Relaxed structures: P42/nmc ZrO2(001) on P21/c TaON(100)

2 cells of ZrO2(001) on 1 of TaON(100), with [1-10] along [010]; the film is strained by +1.7% and −1.1% in the plane and +0.1% along its normal. The learned potential PET-MAD placed the film on the substrate, for up to three pairs of terminations. DFT then relaxed up to 6 Å on each side of the interface, with the rest of the substrate held and the rest of the film rigid, and the same atoms of each slab alone.

The strained slab of P42/nmc ZrO2(001) alone (28 O and 14 Zr atoms), relaxed in r2SCAN+rVV10:
42
Lattice="5.0313 0 0 0 5.1739 0 0 0 30.72" pbc="T T F"
O 3.651 0.784 6.568
O 1.135 3.371 6.568
Zr 4.908 2.076 7.501
Zr 2.393 4.663 7.501
O 1.138 0.785 8.43
O 3.653 3.373 8.43
O 3.653 0.785 9.173
O 1.137 3.372 9.173
Zr 2.389 2.072 10.141
Zr 4.904 4.659 10.141
O 1.133 0.777 11.138
O 3.649 3.364 11.138
O 3.648 0.777 11.75
O 1.133 3.364 11.75
Zr 4.903 2.072 12.756
Zr 2.388 4.659 12.756
O 1.135 0.783 13.788
O 3.651 3.37 13.788
O 3.65 0.782 14.328
O 1.134 3.369 14.328
Zr 2.388 2.073 15.361
Zr 4.904 4.66 15.361
O 1.133 0.779 16.393
O 3.649 3.366 16.393
O 3.647 0.778 16.932
O 1.131 3.365 16.932
Zr 4.903 2.072 17.964
Zr 2.388 4.659 17.964
O 1.14 0.789 18.965
O 3.656 3.376 18.965
O 3.655 0.785 19.586
O 1.139 3.372 19.586
Zr 2.381 2.067 20.584
Zr 4.897 4.654 20.584
O 1.139 0.762 21.546
O 3.654 3.349 21.546
O 3.657 0.758 22.292
O 1.141 3.345 22.292
Zr 4.912 2.054 23.221
Zr 2.396 4.641 23.221
O 1.14 0.763 24.161
O 3.655 3.35 24.161
